Relaxed structures: P-3m1 SiTe2(01-11) on Pna21 CdP2(100)

4 cells of SiTe2(01-11) on 4 of CdP2(100), with [2-1-10] along [01-1]; the film is strained by +1.2% and −3.2% in the plane and +1.1% along its normal. The learned potential PET-MAD placed the film on the substrate, for up to three pairs of terminations. DFT then relaxed up to 6 Å on each side of the interface, with the rest of the substrate held and the rest of the film rigid, and the same atoms of each slab alone.

The interface (32 Cd, 64 P, 16 Si and 32 Te atoms), relaxed in r2SCAN+rVV10:
144
Lattice="5.1701 5.4024 0 -10.3401 10.8047 0 0 0 44.8" pbc="T T F"
P -0.648 2.498 7.087
P -5.818 7.901 7.087
P -0.648 7.901 7.087
P -5.818 13.303 7.087
Cd -2.375 6.047 7.372
Cd 2.795 6.047 7.372
Cd -7.545 11.449 7.372
Cd -2.375 11.449 7.372
P -1.759 3.843 8.379
P 3.411 3.843 8.379
P -6.929 9.245 8.379
P -1.759 9.245 8.379
P 0.71 1.497 8.531
P -4.46 6.899 8.531
P 0.71 6.899 8.531
P -4.46 12.302 8.531
P 1.788 3.017 9.638
P -3.382 8.42 9.638
P 1.788 8.42 9.638
P -3.382 13.822 9.638
Cd 0.014 4.845 9.978
Cd -5.156 10.248 9.978
Cd 0.014 10.248 9.978
Cd -5.156 15.65 9.978
Cd -2.582 7.562 11.871
Cd 2.588 7.562 11.871
Cd -7.752 12.965 11.871
Cd -2.582 12.965 11.871
P -0.795 5.72 12.206
P 4.375 5.72 12.206
P -5.965 11.122 12.206
P -0.795 11.122 12.206
P -1.813 4.176 13.33
P 3.357 4.176 13.33
P -6.983 9.579 13.33
P -1.813 9.579 13.33
P 0.772 1.226 13.454
P -4.398 6.628 13.454
P 0.772 6.628 13.454
P -4.398 12.031 13.454
P -3.38 5.085 14.578
P 1.79 5.085 14.578
P -8.55 10.487 14.578
P -3.38 10.487 14.578
Cd 0.003 3.242 14.913
Cd -5.167 8.645 14.913
Cd 0.003 8.645 14.913
Cd -5.167 14.047 14.913
Cd -2.582 5.944 16.831
Cd 2.588 5.943 16.831
Cd -7.752 11.346 16.831
Cd -2.582 11.346 16.831
P -0.795 2.384 17.166
P -5.965 7.786 17.166
P -0.795 7.786 17.166
P -5.965 13.188 17.166
P -1.813 3.927 18.29
P 3.357 3.927 18.29
P -6.983 9.33 18.29
P -1.813 9.33 18.29
P 0.772 1.475 18.414
P -4.398 6.878 18.414
P 0.772 6.877 18.414
P -4.398 12.28 18.414
P 1.79 3.019 19.538
P -3.38 8.421 19.538
P 1.79 8.421 19.538
P -3.38 13.823 19.538
Cd 0.003 4.861 19.873
Cd -5.167 10.264 19.873
Cd 0.003 10.264 19.873
Cd -5.167 15.666 19.873
Cd -2.545 7.466 21.73
Cd 2.574 7.603 21.829
Cd -7.759 12.933 21.776
Cd -2.569 13.027 21.818
P 4.362 5.759 22.076
P -6.004 11.073 22.131
P -0.784 11.15 22.095
P -0.779 5.636 22.181
P -1.97 9.639 23.092
P 3.268 4.232 23.157
P -4.431 12.041 23.324
P 0.796 1.186 23.35
P -1.721 4.101 23.404
P -4.361 6.631 23.358
P 0.786 6.599 23.398
P -6.974 9.556 23.37
P -3.452 4.986 24.448
P -3.339 10.613 24.522
P 1.945 5.217 24.62
P -8.509 10.558 24.602
Cd -5.165 14.116 24.609
Cd -0.22 8.55 24.673
Cd 0.317 3.211 24.894
Cd -5.024 8.654 24.899
Si -2.987 5.486 26.65
Te -1.651 9.619 26.889
Te -6.413 14.697 27.225
Te -0.517 5.726 27.352
Te -4.656 7.172 27.41
Te 0.407 1.985 27.574
Te 2.174 8.459 27.572
Te -6.95 10.077 27.7
Si -0.25 8.1 28.163
Si -7.545 12.535 28.185
Si -4.104 14.524 28.327
Te -3.747 12.058 28.396
Te -2.982 5.669 30.53
Te -0.664 8.521 30.657
Te -7.099 12.613 30.735
Te -4.496 15.243 30.736
Te 1.99 5.933 30.775
Si -4.339 12.411 31.026
Si -7.006 9.84 31.149
Si -0.55 5.721 31.24
Si 2.056 8.56 31.201
Te -0.439 2.998 31.267
Te -4.358 9.737 31.271
Te -1.725 12.49 31.34
Te -0.82 5.999 33.771
Te 1.765 8.7 33.771
Te -7.283 10.051 33.771
Te -4.698 12.752 33.771
Si -0.742 3.389 34.025
Si 1.843 6.09 34.025
Si -4.62 10.142 34.025
Si -2.034 12.843 34.025
Te 1.908 3.064 34.159
Te 4.493 5.766 34.159
Te -4.555 7.116 34.159
Te -1.97 9.817 34.159
Si 1.456 2.673 36.626
Si 4.042 5.374 36.626
Si -5.006 6.725 36.626
Si -2.421 9.426 36.626
Te -0.733 3.896 36.768
Te 1.852 6.598 36.768
Te -7.195 7.948 36.768
Te -4.61 10.649 36.768
Te -2.799 7.198 37.736
Te -0.214 9.899 37.736
Te -9.261 11.249 37.736
Te -6.676 13.951 37.736

The strained slab of P-3m1 SiTe2(01-11) alone (16 Si and 32 Te atoms), relaxed in r2SCAN+rVV10:
48
Lattice="5.1701 5.4024 0 -10.3401 10.8047 0 0 0 24" pbc="T T F"
Te 1.514 1.58 6.774
Te 4.099 4.281 6.774
Te -4.951 5.63 6.774
Te -2.366 8.331 6.774
Te -0.531 4.961 7.852
Si -2.739 6.098 7.873
Te 2.054 7.663 7.851
Si -0.154 8.799 7.873
Te -6.991 9.015 7.851
Si -9.2 10.152 7.873
Te -4.406 11.716 7.852
Si -6.615 12.853 7.874
Te -3.224 5.84 10.356
Te -0.639 8.541 10.356
Te -7.101 12.595 10.357
Te -4.515 15.295 10.357
Si -0.528 5.713 10.505
Si 2.057 8.415 10.505
Si -6.99 9.766 10.505
Si -4.405 12.467 10.505
Te -0.475 3.038 10.833
Te 2.109 5.739 10.833
Te -4.352 9.792 10.833
Te -1.768 12.493 10.833
Te -0.82 6.078 13.259
Te 1.765 8.779 13.259
Te -7.283 10.13 13.259
Te -4.698 12.831 13.259
Si -0.742 3.467 13.514
Si 1.843 6.169 13.514
Si -4.62 10.22 13.514
Si -2.034 12.921 13.514
Te 1.908 3.143 13.647
Te 4.493 5.844 13.647
Te -4.555 7.195 13.647
Te -1.97 9.896 13.647
Si 1.456 2.751 16.114
Si 4.041 5.452 16.114
Si -5.006 6.803 16.114
Si -2.421 9.504 16.114
Te -0.733 3.975 16.256
Te 1.852 6.676 16.256
Te -7.196 8.027 16.256
Te -4.611 10.728 16.256
Te -2.799 7.276 17.225
Te -0.214 9.977 17.225
Te -9.261 11.328 17.225
Te -6.676 14.029 17.225
